Relaxed point defects in AlMg4Ag2In2LiS10 (C2)

Each is one defect in a periodic cell, named by the atoms that it adds and removes. Nearby atoms may have rearranged, and its site needn't be the most stable one. Unless it was free, the lattice is the bulk crystal's, which may come from another functional.

S in place of one Mg atom (Ag6Al3In6Li3Mg11S31, charge -2), relaxed in r2SCAN:
60
Lattice="6.2644 8.6255 -0.0193 6.2644 -8.6255 -0.0193 -0.3391 0 -12.6619" pbc="T T T"
S 7.789 -4.181 -12.32
S 1.366 -1.294 -12.246
S 7.723 1.653 -12.187
Mg 9.702 -2.856 -11.507
Mg 9.696 2.933 -11.479
S 5.251 -7.331 -11.001
S 5.465 -1.664 -11.015
S 5.345 4.271 -10.982
Ag 6.943 -5.528 -10.379
Ag 7.198 0.024 -10.25
Ag 7.313 5.897 -10.249
S 3.48 0.211 -9.957
S 2.922 -4.355 -9.505
S 9.173 -1.519 -9.54
S 2.63 1.958 -9.17
In 4.831 -2.833 -8.938
In 11.101 -0.09 -8.917
In 4.835 3 -8.845
S 6.668 -4.276 -8.191
S 6.66 1.51 -8.249
S 6.697 7.188 -8.166
Mg 2.437 -0.109 -7.746
Mg 8.54 -2.885 -7.606
Mg 8.543 2.88 -7.631
S 10.435 1.428 -7.063
S 4.255 -1.512 -6.914
S 4.242 4.462 -6.911
Li 6.156 -5.837 -6.418
Li 6.103 -0.004 -6.413
Li 6.15 5.799 -6.291
S 8.011 -1.428 -5.7
S 1.798 1.344 -5.738
S 8.029 4.305 -5.695
Mg 3.646 2.836 -5.178
Mg 3.707 -2.976 -5.078
Mg 9.931 -0.027 -5.147
S 5.501 1.428 -4.558
S 5.561 -4.404 -4.532
S 5.508 7.204 -4.462
In 7.404 -2.971 -3.857
In 1.178 -0.081 -3.837
In 7.35 2.81 -3.848
S 3.061 -1.558 -3.205
S 9.24 1.33 -3.232
S 3.023 4.174 -3.229
Ag 4.911 -5.78 -2.534
Ag 4.882 0.122 -2.476
Ag 4.907 5.731 -2.492
S 6.855 -7.311 -1.812
S 6.832 -1.568 -1.836
S 6.883 4.211 -1.799
Mg 8.641 0.037 -1.263
Mg 2.566 2.769 -1.277
Mg 2.466 -2.818 -1.217
S 4.456 -4.18 -0.592
S 10.616 -1.253 -0.609
S 4.482 1.59 -0.498
Al 6.289 -2.957 -0.073
Al 6.205 2.851 -0.061
Al 6.236 8.534 -0.094

S in place of one Mg atom (Ag6Al3In6Li3Mg11S31, charge -4), loosely relaxed in r2SCAN:
60
Lattice="6.2644 8.6255 -0.0193 6.2644 -8.6255 -0.0193 -0.3391 0 -12.6619" pbc="T T T"
Al 5.882 2.911 -12.656
S 7.718 -4.069 -12.256
S 1.45 -1.175 -12.216
S 7.652 1.631 -12.12
Mg 9.669 3.006 -11.643
Mg 3.455 0.083 -11.459
S 5.338 -6.945 -11.392
Mg 9.662 -2.796 -11.346
S 5.332 -1.51 -11.023
S 5.313 4.261 -10.932
Ag 7.38 -5.818 -10.341
Ag 7.386 5.881 -10.312
Ag 7.343 -0.036 -10.07
S 3.013 -4.408 -9.585
S 2.92 1.299 -9.519
S 9.202 -1.532 -9.421
In 4.93 -2.969 -8.903
In 4.705 2.759 -8.863
In 11.715 0.071 -8.811
S 6.745 -4.446 -8.285
S 6.716 1.572 -8.226
S 6.859 6.297 -7.92
Mg 8.499 -2.925 -7.626
Mg 8.548 2.992 -7.569
S 4.506 -1.458 -7.12
S 1.332 -0.578 -7.033
S 4.11 4.251 -6.98
S 10.299 1.561 -6.815
Li 6.218 0.012 -6.426
Li 5.952 -5.704 -6.338
Li 5.892 5.517 -6.016
S 8.038 -1.467 -5.671
S 7.997 4.363 -5.564
S 1.617 1.975 -5.382
Mg 3.674 -2.75 -5.287
Mg 9.889 0.019 -5.081
Mg 3.716 2.878 -5.013
S 5.408 -4.218 -4.453
In 1.133 -0.208 -4.518
S 5.611 1.474 -4.5
S 5.336 7.124 -4.35
In 7.399 -3.001 -3.877
In 7.523 2.797 -3.779
S 2.992 -1.444 -3.338
S 9.335 1.325 -3.056
S 3.086 4.31 -3.087
Ag 4.889 0.044 -2.557
Ag 5.127 -5.785 -2.489
Ag 4.951 5.803 -2.269
S 6.968 -7.419 -1.987
S 6.862 -1.498 -1.821
S 6.909 4.232 -1.725
Mg 2.433 -2.683 -1.36
Mg 2.353 2.86 -1.282
Mg 8.707 0.01 -1.151
S 4.402 -3.998 -0.695
S 4.442 1.659 -0.59
S 10.696 -1.215 -0.442
Al 6.253 -8.486 -0.166
Al 6.24 -2.842 -0.091

S in place of one Mg atom (Ag6Al3In6Li3Mg11S31, charge +1, atomic moments summing to 0.7 μB), relaxed in r2SCAN:
60
Lattice="6.2644 8.6255 -0.0193 6.2644 -8.6255 -0.0193 -0.3391 0 -12.6619" pbc="T T T"
Al -0.3 0.019 -12.653
S 7.748 -4.071 -12.18
S 7.737 1.589 -12.175
S 1.51 -1.218 -12.13
Mg 9.768 -2.837 -11.5
Mg 3.487 0.116 -11.478
Mg 9.745 2.843 -11.536
S 5.358 -1.479 -10.97
S 5.347 4.215 -10.951
S 5.412 -7.257 -10.905
Ag 7.342 5.684 -10.375
Ag 7.311 -5.551 -10.17
Ag 7.386 0.006 -10.179
S 2.893 1.484 -9.601
S 9.153 4.118 -9.559
S 9.311 -1.526 -9.501
In 4.783 -3.031 -9.102
In 11.138 -0.004 -8.894
In 4.795 2.817 -8.858
S 6.643 -4.202 -8.153
S 6.66 1.396 -8.211
S 6.791 6.951 -8.2
Mg 8.555 -2.842 -7.573
Mg 8.539 2.767 -7.591
S 2.12 -0.485 -7.536
S 3.833 -1.599 -7.136
S 10.51 1.417 -7.018
S 4.196 4.359 -7.017
Li 6.065 -5.7 -6.322
Li 6.047 0.064 -6.325
Li 6.084 5.608 -6.163
S 7.951 -1.379 -5.708
S 7.991 4.217 -5.69
S 1.673 1.646 -5.53
Mg 9.91 -0.036 -5.117
Mg 3.652 2.93 -5.081
Mg 3.513 -2.959 -4.974
S 5.468 -4.234 -4.507
S 5.453 1.45 -4.484
S 5.53 7.228 -4.507
In 7.38 -2.903 -3.843
In 1.095 0.052 -3.803
In 7.366 2.752 -3.798
S 9.307 -4.293 -3.191
S 2.963 -1.464 -3.172
S 9.311 1.36 -3.205
Ag 4.922 -5.675 -2.512
Ag 4.907 0.02 -2.491
Ag 4.985 5.824 -2.487
S 6.868 -1.495 -1.783
S 6.899 4.222 -1.765
S 6.868 -7.219 -1.714
Mg 8.763 0.024 -1.267
Mg 2.489 2.963 -1.251
Mg 2.479 -2.817 -1.228
S 4.475 1.662 -0.581
S 4.469 -4.105 -0.525
S 10.767 -1.222 -0.544
Al 6.278 -2.849 -0.06
Al 6.29 2.869 -0.036

S in place of one Mg atom (Ag6Al3In6Li3Mg11S31, charge -1, atomic moments summing to 0.7 μB), loosely relaxed in r2SCAN:
60
Lattice="6.2644 8.6255 -0.0193 6.2644 -8.6255 -0.0193 -0.3391 0 -12.6619" pbc="T T T"
S 7.792 -4.18 -12.279
S 1.428 -1.261 -12.187
S 7.729 1.639 -12.194
Mg 9.699 -2.823 -11.52
Mg 9.706 2.908 -11.5
S 5.296 -7.314 -10.967
S 5.428 -1.678 -10.967
S 5.338 4.282 -11.02
Ag 6.996 -5.523 -10.311
Ag 7.182 0.013 -10.274
Ag 7.308 5.81 -10.271
S 3.246 0.173 -10.141
S 9.144 -1.519 -9.546
S 9.18 4.218 -9.53
S 2.7 1.86 -9.139
In 4.84 -2.942 -8.932
In 11.062 -0.092 -8.908
In 4.928 3.07 -8.881
S 6.644 1.484 -8.272
S 6.648 7.139 -8.206
S 6.688 -4.329 -8.141
Mg 2.302 -0.132 -7.668
Mg 8.524 -2.864 -7.599
Mg 8.537 2.848 -7.62
S 10.434 1.419 -7.052
S 4.228 -1.47 -7.022
S 4.205 4.418 -6.955
Li 6.09 0.004 -6.394
Li 6.124 -5.849 -6.344
Li 6.124 5.776 -6.294
S 7.997 -1.417 -5.699
S 1.775 1.351 -5.708
S 8.026 4.318 -5.722
Mg 3.646 2.824 -5.159
Mg 3.691 -2.919 -5.127
Mg 9.923 -0.029 -5.136
S 5.532 -4.348 -4.532
S 5.52 1.447 -4.548
S 5.504 7.198 -4.472
In 7.378 2.834 -3.853
In 7.395 -2.955 -3.848
In 1.158 -0.089 -3.81
S 3.067 -1.538 -3.213
S 9.262 1.352 -3.234
S 3.027 4.201 -3.238
Ag 4.929 -5.756 -2.538
Ag 4.9 0.116 -2.479
Ag 4.927 5.734 -2.492
S 6.872 -7.296 -1.795
S 6.858 -1.557 -1.807
S 6.92 4.241 -1.798
Mg 8.685 0.043 -1.276
Mg 2.577 2.806 -1.289
Mg 2.519 -2.796 -1.21
S 4.479 -4.174 -0.579
S 10.677 -1.236 -0.602
S 4.493 1.612 -0.519
Al 6.299 -2.941 -0.057
Al 6.234 2.853 -0.099
Al 6.273 8.571 -0.063

S in place of one Mg atom (Ag6Al3In6Li3Mg11S31, charge -3, atomic moments summing to 0.6 μB), loosely relaxed in r2SCAN:
60
Lattice="6.2644 8.6255 -0.0193 6.2644 -8.6255 -0.0193 -0.3391 0 -12.6619" pbc="T T T"
Al 5.936 2.898 -12.678
S 7.756 -4.076 -12.229
S 1.503 -1.212 -12.197
S 7.729 1.641 -12.137
Mg 9.771 2.947 -11.559
Mg 3.492 0.089 -11.465
Mg 9.721 -2.805 -11.375
S 5.376 -7.145 -11.116
S 5.359 -1.508 -10.994
S 5.35 4.241 -10.948
Ag 7.403 -5.748 -10.304
Ag 7.443 5.769 -10.335
Ag 7.347 -0.019 -10.136
S 3.036 -4.417 -9.539
S 2.925 1.315 -9.539
S 9.229 -1.507 -9.434
In 4.91 -2.907 -8.852
In 4.722 2.744 -8.885
In 11.366 0.043 -8.717
S 6.738 -4.377 -8.261
S 6.712 1.518 -8.233
S 6.556 6.541 -8.122
Mg 8.542 -2.926 -7.606
Mg 8.52 2.954 -7.594
S 1.136 -0.369 -7.151
S 4.329 -1.409 -7.096
S 4.143 4.245 -6.997
S 10.307 1.532 -6.828
Li 6.135 -0.012 -6.426
Li 5.982 -5.683 -6.344
Li 5.936 5.561 -6.119
S 8.002 -1.469 -5.684
S 8.009 4.383 -5.647
S 1.628 1.963 -5.394
Mg 3.706 -2.783 -5.247
Mg 9.864 -0.02 -5.062
Mg 3.725 2.89 -5.021
In 1.124 -0.211 -4.546
S 5.604 1.47 -4.519
S 5.425 -4.248 -4.434
S 5.343 7.106 -4.38
In 7.404 -3.002 -3.86
In 7.489 2.828 -3.828
S 2.966 -1.447 -3.346
S 9.321 1.36 -3.108
S 3.092 4.306 -3.094
Ag 4.886 0.021 -2.583
Ag 5.107 -5.794 -2.452
Ag 4.961 5.798 -2.28
S 6.964 -7.388 -1.894
S 6.873 -1.504 -1.808
S 6.936 4.235 -1.752
Mg 2.485 -2.718 -1.347
Mg 2.409 2.859 -1.264
Mg 8.736 0.023 -1.191
S 4.451 -4.047 -0.625
S 4.496 1.644 -0.605
S 10.726 -1.205 -0.453
Al 6.306 -8.527 -0.099
Al 6.277 -2.848 -0.062

S in place of one Al atom (Ag6Al2In6Li3Mg12S31, charge +1), loosely relaxed in r2SCAN:
60
Lattice="6.2644 8.6255 -0.0193 6.2644 -8.6255 -0.0193 -0.3391 0 -12.6619" pbc="T T T"
S 5.924 8.434 -12.675
S 7.74 -4.111 -12.178
S 1.283 -1.417 -12.105
S 7.757 1.581 -12.146
Mg 3.426 0.064 -11.449
Mg 9.705 2.932 -11.445
Mg 9.731 -2.946 -11.35
S 5.257 -1.525 -10.954
S 5.331 4.136 -10.939
S 5.297 -7.15 -10.717
Ag 7.228 -5.629 -10.161
Ag 7.205 -0.005 -10.195
Ag 7.181 5.671 -10.044
S 9.179 -1.482 -9.536
S 2.866 1.378 -9.526
S 9.17 4.256 -9.496
In 4.794 -2.901 -8.837
In 11.036 -0.008 -8.798
In 4.798 2.764 -8.831
S 6.689 -4.246 -8.178
S 6.7 1.424 -8.196
S 6.661 7.215 -8.187
Mg 8.561 -2.85 -7.595
Mg 2.258 0 -7.601
Mg 8.523 2.871 -7.569
S 4.163 -1.392 -7.006
S 10.436 1.494 -6.955
S 4.195 4.335 -7.034
Li 6.098 -0.018 -6.352
Li 6.094 -5.726 -6.348
Li 6.098 5.735 -6.346
S 1.759 1.502 -5.755
S 8.03 -1.393 -5.697
S 8.002 4.333 -5.674
Mg 3.63 -2.848 -5.106
Mg 9.938 -0.002 -5.102
Mg 3.673 2.875 -5.139
S 5.5 -4.243 -4.521
S 5.493 1.425 -4.51
S 5.54 7.226 -4.508
In 7.4 -2.903 -3.866
In 1.163 0.012 -3.9
In 7.395 2.765 -3.875
S 3.012 -1.479 -3.166
S 9.323 1.375 -3.181
S 3.033 4.262 -3.212
Ag 5.006 5.694 -2.644
Ag 4.96 -5.641 -2.542
Ag 4.987 -0.005 -2.511
S 6.909 -7.133 -1.986
S 6.862 4.139 -1.769
S 6.934 -1.525 -1.75
Mg 2.457 -2.941 -1.353
Mg 8.77 0.058 -1.256
Mg 2.499 2.938 -1.265
S 10.897 -1.42 -0.586
S 4.442 1.582 -0.559
S 4.451 -4.109 -0.529
Al 6.265 -2.862 -0.022
Al 6.27 2.79 -0.023

S in place of one In atom (Ag6Al3In5Li3Mg12S31, charge +1), loosely relaxed in r2SCAN:
60
Lattice="6.2644 8.6255 -0.0193 6.2644 -8.6255 -0.0193 -0.3391 0 -12.6619" pbc="T T T"
Al 5.977 2.924 -12.673
S 7.724 -4.087 -12.161
S 1.485 -1.247 -12.13
S 7.822 1.744 -12.138
Mg 9.742 -2.833 -11.5
Mg 3.485 0.097 -11.534
Mg 9.835 2.991 -11.477
S 5.366 -1.344 -11.176
S 5.338 -7.284 -10.909
S 5.393 4.277 -10.914
Ag 7.225 0.062 -10.271
Ag 7.235 -5.653 -10.205
Ag 7.39 5.761 -10.176
S 9.126 -1.505 -9.565
S 2.864 1.401 -9.523
S 3.093 -4.291 -9.276
In 11.048 -0.11 -8.893
In 4.777 2.855 -8.886
S 4.755 -3.028 -8.714
S 6.684 1.496 -8.256
S 6.323 -4.245 -8.185
S 6.656 7.126 -8.19
Mg 2.247 -0.08 -7.673
Mg 8.447 -2.807 -7.648
Mg 8.516 2.803 -7.436
S 4.157 -1.766 -7.067
S 4.014 4.326 -7.055
S 10.444 1.397 -7.024
Li 6.114 0.009 -6.412
Li 5.99 5.711 -6.329
Li 6.077 -5.952 -6.213
S 7.965 -1.415 -5.735
S 1.814 1.335 -5.723
S 7.924 4.313 -5.643
Mg 9.896 -0.038 -5.102
Mg 3.639 2.849 -5.119
Mg 3.621 -3.073 -4.962
S 5.567 -4.372 -4.503
S 5.482 1.418 -4.545
S 5.489 7.19 -4.488
In 7.416 -2.928 -3.858
In 1.129 -0.1 -3.812
In 7.337 2.779 -3.787
S 3.069 -1.508 -3.191
S 9.282 1.375 -3.203
S 3.036 4.239 -3.213
Ag 4.942 -5.741 -2.47
Ag 4.961 0.072 -2.469
Ag 4.924 5.787 -2.478
S 6.938 -1.492 -1.859
S 6.91 -7.29 -1.767
S 6.889 4.258 -1.767
Mg 2.508 -2.819 -1.227
Mg 8.758 0.087 -1.215
Mg 2.476 2.961 -1.241
S 4.509 -4.09 -0.557
S 10.742 -1.227 -0.554
S 4.494 1.726 -0.566
Al 6.292 -2.764 -0.081
Al 0.024 -0.001 -0.002

Li in place of one S atom (Ag6Al3In6Li4Mg12S29, charge +1), loosely relaxed in r2SCAN:
60
Lattice="6.2644 8.6255 -0.0193 6.2644 -8.6255 -0.0193 -0.3391 0 -12.6619" pbc="T T T"
Al 5.908 2.944 -12.676
Al 5.959 -2.877 -12.642
Al -0.317 0.029 -12.645
S 7.744 1.686 -12.23
S 1.465 -1.258 -12.132
S 7.703 -4.17 -12.032
Mg 9.696 -2.805 -11.482
Mg 3.381 0.096 -11.533
Mg 9.795 2.875 -11.522
S 5.509 -7.208 -10.888
S 5.244 -1.512 -10.876
S 5.25 4.225 -10.929
Ag 7.466 0.288 -10.181
Ag 7.181 5.732 -10.224
Ag 1.588 2.45 -9.944
S 9.066 4.136 -9.579
S 9.127 -1.461 -9.521
In 4.202 2.697 -9.041
In 4.768 -3.216 -8.928
In 11.033 -0.008 -8.896
Li 5.243 -0.296 -8.816
S 6.756 -4.428 -8.308
S 6.381 1.552 -8.255
S 6.664 7.226 -8.264
Mg 8.492 -2.871 -7.582
Mg 8.361 2.838 -7.616
Mg 2.161 -0.052 -7.455
S 4.161 -1.478 -7.149
S 10.343 1.495 -7.067
S 4.117 4.319 -7.088
Li 6.058 -5.757 -6.374
Li 6.032 5.732 -6.411
Li 6.101 0.095 -6.211
S 7.961 -1.385 -5.698
S 1.739 1.483 -5.665
S 7.968 4.351 -5.726
Mg 3.627 -2.897 -5.116
Mg 9.894 0.024 -5.145
Mg 3.646 2.947 -5.123
S 5.498 -4.276 -4.531
S 5.49 7.231 -4.54
S 5.464 1.517 -4.43
In 7.364 -2.896 -3.83
In 1.099 -0.039 -3.799
In 7.374 2.877 -3.824
S 9.269 -4.326 -3.191
S 3.021 -1.491 -3.211
S 9.28 1.414 -3.226
Ag 4.939 -5.682 -2.51
Ag 4.937 0.023 -2.471
Ag 4.909 5.867 -2.502
S 6.883 -7.255 -1.751
S 6.855 4.287 -1.76
S 6.88 -1.52 -1.717
Mg 8.742 0.074 -1.29
Mg 2.496 -2.822 -1.248
Mg 2.451 2.99 -1.215
S 4.49 -4.096 -0.53
S 10.723 -1.181 -0.528
S 4.447 1.669 -0.54

Li in place of one S atom (Ag6Al3In6Li4Mg12S29, charge +3), loosely relaxed in r2SCAN:
60
Lattice="6.2644 8.6255 -0.0193 6.2644 -8.6255 -0.0193 -0.3391 0 -12.6619" pbc="T T T"
Al 6.03 -2.881 -12.632
Mg 3.784 -0.595 -12.559
S 1.472 -1.296 -12.155
S 7.799 1.666 -12.182
S 7.811 -4.129 -12.147
Mg 9.725 -2.734 -11.518
Mg 9.791 2.919 -11.452
S 5.263 4.231 -11.037
S 5.422 -7.358 -10.862
S 5.344 -1.513 -10.923
Ag 7.222 0.116 -10.27
Ag 7.268 5.568 -10.272
Ag 6.76 -5.335 -10.246
Li 1.277 -0.099 -10.064
S 9.079 -1.489 -9.559
S 9.189 4.2 -9.485
In 4.702 -2.85 -8.791
In 10.893 -0.071 -8.802
In 5.33 3.296 -8.784
S 6.635 7.17 -8.381
S 6.734 1.487 -8.215
S 6.6 -4.223 -8.101
Mg 8.465 -2.8 -7.595
Mg 8.639 2.862 -7.508
S 4.048 -1.325 -6.957
S 10.53 1.464 -6.972
S 4.133 4.395 -7.033
Mg 1.754 -0.57 -6.647
Li 6.132 -5.73 -6.252
Li 6.076 -0.002 -6.349
Li 6.076 5.629 -6.323
S 8.069 -1.342 -5.677
S 8.086 4.399 -5.684
S 1.785 1.534 -5.525
Mg 10.039 -0.019 -5.08
Mg 3.743 2.9 -5.092
Mg 3.767 -2.845 -5.008
S 5.826 7.33 -4.661
S 5.578 1.468 -4.542
S 5.581 -4.264 -4.427
In 7.479 2.805 -3.885
In 7.454 -2.864 -3.834
In 1.245 0.121 -3.567
S 9.384 1.394 -3.201
S 3.129 4.35 -3.212
S 3.11 -1.443 -3.02
Ag 5.066 5.925 -2.708
Ag 5.06 0.151 -2.509
Ag 4.885 -5.592 -2.428
S 6.828 4.188 -1.836
S 6.901 -1.489 -1.703
S 6.879 -7.132 -1.642
Mg 2.413 -2.995 -1.284
Mg 8.784 0.081 -1.272
Mg 2.557 3.02 -1.288
S 10.783 -1.241 -0.65
S 4.489 -4.044 -0.454
S 4.455 1.683 -0.498
Al 6.326 2.845 -0.079
Al 0.007 0.005 -0.04

Li in place of one S atom (Ag6Al3In6Li4Mg12S29, charge -1), loosely relaxed in r2SCAN:
60
Lattice="6.2644 8.6255 -0.0193 6.2644 -8.6255 -0.0193 -0.3391 0 -12.6619" pbc="T T T"
Al 5.996 -8.157 -12.641
Al 6.042 2.876 -12.597
S 7.755 -4.102 -12.16
S 1.404 -1.112 -12.159
S 7.907 1.636 -12.058
Mg 3.763 -5.589 -11.602
Mg 3.44 0.06 -11.456
Mg 9.738 -2.855 -11.42
S 5.317 -1.516 -10.979
Li 9.776 0.161 -11.031
S 5.379 4.232 -10.898
Ag 6.154 -6.667 -10.551
Ag 7.331 5.941 -10.149
Ag 7.218 -0.091 -10.028
S 2.717 1.387 -9.576
S 9.185 4.193 -9.623
S 9.255 -1.508 -9.459
In 4.841 -3.023 -8.925
In 4.653 2.788 -8.898
In 11.387 0.198 -8.719
S 6.691 -4.523 -8.534
S 6.606 1.504 -8.213
S 6.746 7.031 -7.974
Mg 8.421 -2.99 -7.7
Mg 2.32 -0.105 -7.654
Mg 8.527 2.871 -7.606
S 4.281 -1.472 -7.081
S 4.095 4.298 -7.028
S 10.346 1.515 -6.766
Li 6.091 -5.758 -6.473
Li 6.132 0.006 -6.361
Li 5.998 5.679 -6.216
S 8.009 -1.48 -5.75
S 1.785 1.435 -5.795
S 7.993 4.353 -5.679
Mg 3.689 -2.898 -5.159
Mg 9.878 -0.052 -5.051
Mg 3.653 2.85 -5.111
S 5.564 -4.301 -4.572
S 5.54 1.476 -4.491
S 5.467 7.177 -4.362
In 7.433 -2.943 -3.862
In 1.143 -0.045 -3.941
In 7.429 2.847 -3.823
S 3.048 -1.492 -3.252
S 3.111 4.288 -3.179
S 9.31 1.402 -3.144
Ag 5.016 -5.691 -2.526
Ag 4.939 0.046 -2.505
Ag 4.963 5.853 -2.266
S 7.016 -7.2 -1.95
S 6.945 -1.48 -1.808
S 6.937 4.23 -1.693
Mg 2.446 -2.686 -1.233
Mg 8.771 0.08 -1.237
Mg 2.561 2.968 -1.217
S 4.496 -3.964 -0.679
S 4.578 1.641 -0.511
S 10.79 -1.04 -0.365
Al 6.35 -2.827 -0.067

Li in place of one S atom (Ag6Al3In6Li4Mg12S29, charge -3), relaxed in r2SCAN:
60
Lattice="6.2644 8.6255 -0.0193 6.2644 -8.6255 -0.0193 -0.3391 0 -12.6619" pbc="T T T"
Al 12.037 0.019 -12.675
S 7.666 1.725 -12.266
S 1.336 -1.208 -12.221
S 7.54 -4.016 -12.064
Mg 9.641 -2.841 -11.525
Mg 9.676 2.964 -11.455
Mg 3.157 0.225 -11.351
S 5.174 -1.173 -11.256
S 5.512 4.609 -11.341
S 5.24 -7.272 -10.931
Ag 7.285 0.044 -10.279
Ag 7.52 5.797 -10.139
S 3.104 -4.375 -9.464
S 9.11 -1.596 -9.503
Ag 2.308 1.853 -9.436
In 4.66 3.122 -8.966
Li 4.843 -0.089 -8.886
In 11.006 -0.095 -8.937
In 5.501 -3.068 -8.838
S 7.23 -5.087 -8.205
S 6.631 1.412 -8.22
S 6.565 7.114 -8.19
Mg 8.512 2.83 -7.733
Mg 8.587 -3.179 -7.596
Mg 2.058 0.015 -7.56
S 10.393 1.395 -7.053
S 4.035 -1.202 -6.926
S 4.314 4.489 -6.63
Li 6.068 -5.858 -6.335
Li 6.051 0.009 -6.31
Li 6.16 5.809 -6.226
S 7.953 -1.496 -5.8
S 8.066 4.331 -5.8
S 1.664 1.443 -5.538
Mg 3.609 -2.751 -5.17
Mg 9.868 -0.097 -5.204
Mg 3.598 2.868 -5.058
S 5.424 -4.253 -4.599
S 5.464 1.441 -4.471
S 5.49 7.239 -4.418
In 7.373 2.838 -3.994
In 7.344 -2.935 -3.912
In 1.097 -0.018 -3.688
S 9.239 1.346 -3.31
S 9.153 -4.412 -3.122
S 2.981 -1.516 -3.131
Ag 4.823 -5.644 -2.58
Ag 4.811 5.763 -2.492
Ag 4.822 0.133 -2.411
S 6.847 4.23 -1.969
S 6.807 -1.491 -1.897
S 6.734 -7.208 -1.7
Mg 8.616 0.109 -1.322
Mg 2.373 -2.845 -1.208
Mg 2.289 3.026 -1.088
S 4.401 -4.078 -0.571
S 10.566 -1.188 -0.614
S 4.329 1.778 -0.521
Al 6.165 -2.717 -0.062
Al 6.199 3.009 -0.143

Li in place of one S atom (Ag6Al3In6Li4Mg12S29, charge +2, atomic moments summing to 0.5 μB), relaxed in r2SCAN:
60
Lattice="6.2644 8.6255 -0.0193 6.2644 -8.6255 -0.0193 -0.3391 0 -12.6619" pbc="T T T"
Al 6.015 2.916 -12.678
Al 6.055 -2.881 -12.641
Mg 3.829 -0.46 -12.351
S 7.853 -4.12 -12.166
S 7.811 1.662 -12.165
S 1.524 -1.226 -12.133
Mg 9.829 -2.788 -11.5
Mg 9.785 2.935 -11.445
S 5.337 4.22 -10.954
S 5.439 -7.31 -10.872
S 5.423 -1.538 -10.897
Ag 7.288 5.634 -10.259
Ag 6.95 -5.378 -10.226
Ag 7.291 0.16 -10.169
Li 1.301 0.049 -10.053
S 9.121 -1.514 -9.558
S 9.192 4.221 -9.489
In 4.558 2.71 -8.936
In 4.747 -2.899 -8.789
In 10.885 -0.033 -8.803
S 6.679 7.282 -8.39
S 6.563 1.475 -8.198
S 6.651 -4.253 -8.096
Mg 8.538 -2.843 -7.567
Mg 8.43 2.871 -7.579
S 4.164 4.346 -7.062
S 10.408 1.515 -7.006
S 4.114 -1.372 -6.946
Mg 1.894 -0.468 -6.753
Li 6.108 5.624 -6.472
Li 6.08 -5.744 -6.273
Li 6.099 0.02 -6.336
S 8.061 -1.347 -5.683
S 8.062 4.381 -5.675
S 1.769 1.554 -5.524
Mg 10.004 0.01 -5.104
Mg 3.749 2.94 -5.116
Mg 3.745 -2.888 -5.022
S 5.754 7.31 -4.691
S 5.546 1.463 -4.489
S 5.591 -4.266 -4.433
In 7.449 2.813 -3.862
In 7.471 -2.866 -3.839
In 1.196 0.076 -3.62
S 9.366 1.393 -3.196
S 3.141 4.355 -3.201
S 3.086 -1.454 -3.08
Ag 5.093 5.927 -2.694
Ag 5.009 0.106 -2.458
Ag 4.887 -5.607 -2.448
S 6.884 4.227 -1.801
S 6.895 -7.145 -1.678
S 6.921 -1.489 -1.711
Mg 2.471 -2.934 -1.259
Mg 8.801 0.082 -1.251
Mg 2.569 3.008 -1.296
S 10.815 -1.23 -0.629
S 4.522 -4.056 -0.463
S 4.503 1.723 -0.518
Al 0.031 0.034 -0.034

Li in place of one S atom (Ag6Al3In6Li4Mg12S29, charge -2, atomic moments summing to 0.5 μB), relaxed in r2SCAN:
60
Lattice="6.2644 8.6255 -0.0193 6.2644 -8.6255 -0.0193 -0.3391 0 -12.6619" pbc="T T T"
Al 12.055 0.021 -12.66
S 1.327 -1.25 -12.182
S 7.693 1.729 -12.238
S 7.567 -4.029 -12.091
Mg 9.637 -2.841 -11.501
Mg 3.201 0.204 -11.472
Mg 9.705 2.982 -11.437
S 5.18 -1.205 -11.234
S 5.401 4.416 -11.046
S 5.269 -7.257 -10.921
Ag 7.298 0.029 -10.321
Ag 7.485 5.794 -10.116
S 9.104 -1.58 -9.502
Ag 2.224 1.841 -9.542
S 3.089 -4.356 -9.446
In 4.649 2.852 -8.957
Li 4.892 -0.174 -8.903
In 10.982 -0.06 -8.926
In 5.462 -3.093 -8.812
S 7.197 -5.136 -8.252
S 6.653 1.412 -8.251
S 6.601 7.213 -8.207
Mg 8.522 -3.186 -7.656
Mg 8.506 2.88 -7.69
Mg 2.037 0.109 -7.45
S 10.36 1.414 -7.037
S 4.013 -1.141 -6.933
S 4.331 4.394 -6.903
Li 6.039 -5.844 -6.338
Li 6.07 0.012 -6.293
Li 6.135 5.808 -6.309
S 7.978 -1.52 -5.824
S 8.032 4.358 -5.751
S 1.647 1.512 -5.483
Mg 3.593 -2.722 -5.179
Mg 9.852 -0.078 -5.185
Mg 3.631 2.909 -5.122
S 5.405 -4.229 -4.611
S 5.486 1.495 -4.487
S 5.482 7.226 -4.461
In 7.328 -2.921 -3.918
In 7.382 2.877 -3.905
In 1.076 -0.028 -3.687
S 9.244 1.362 -3.277
S 9.187 -4.373 -3.189
S 2.983 -1.492 -3.133
Ag 4.854 -5.635 -2.583
Ag 4.841 0.143 -2.463
Ag 4.827 5.795 -2.493
S 6.813 -1.479 -1.894
S 6.83 4.266 -1.847
S 6.753 -7.219 -1.694
Mg 8.638 0.098 -1.297
Mg 2.418 -2.827 -1.208
Mg 2.311 3.048 -1.157
S 4.422 -4.082 -0.57
S 10.595 -1.209 -0.581
S 4.346 1.789 -0.557
Al 6.185 -2.729 -0.071
Al 6.203 2.987 -0.052
